Relaxed crystal structures

BaCuSi (Immm), relaxed in r2SCAN:
{"group": "Immm", "cell": {"a": 4.348, "b": 7.747, "c": 9.509}, "sites": [["Ba", "4i", 0, 0, 0.2216], ["Si", "4g", 0, 0.3474, 0], ["Cu", "4h", 0, 0.2488, 0.5]]}

BaMgCu (P4/nmm), relaxed in r2SCAN:
{"group": "P4/nmm", "origin": 2, "cell": {"a": 4.41, "c": 9.356}, "sites": [["Mg", "2a", 0.75, 0.25, 0], ["Cu", "2c", 0.25, 0.25, 0.1735], ["Ba", "2c", 0.25, 0.25, 0.6796]]}

LiBaCu (P4/nmm), relaxed in r2SCAN:
{"group": "P4/nmm", "origin": 2, "cell": {"a": 4.423, "c": 8.601}, "sites": [["Li", "2a", 0.75, 0.25, 0], ["Cu", "2c", 0.25, 0.25, 0.1929], ["Ba", "2c", 0.25, 0.25, 0.677]]}

BaCuGa (I41md), relaxed in r2SCAN:
{"group": "I4_1md", "cell": {"a": 4.65, "c": 14.731}, "sites": [["Ba", "4a", 0, 0, 0], ["Cu", "4a", 0, 0, 0.5889], ["Ga", "4a", 0, 0, 0.4178]]}

BaCuGa (Pnma), relaxed in r2SCAN:
{"group": "Pnma", "cell": {"a": 7.842, "b": 5.045, "c": 7.306}, "sites": [["Ba", "4c", -0.0316, 0.25, 0.6708], ["Cu", "4c", 0.1609, 0.25, 0.109], ["Ga", "4c", 0.3413, 0.25, 0.4013]]}
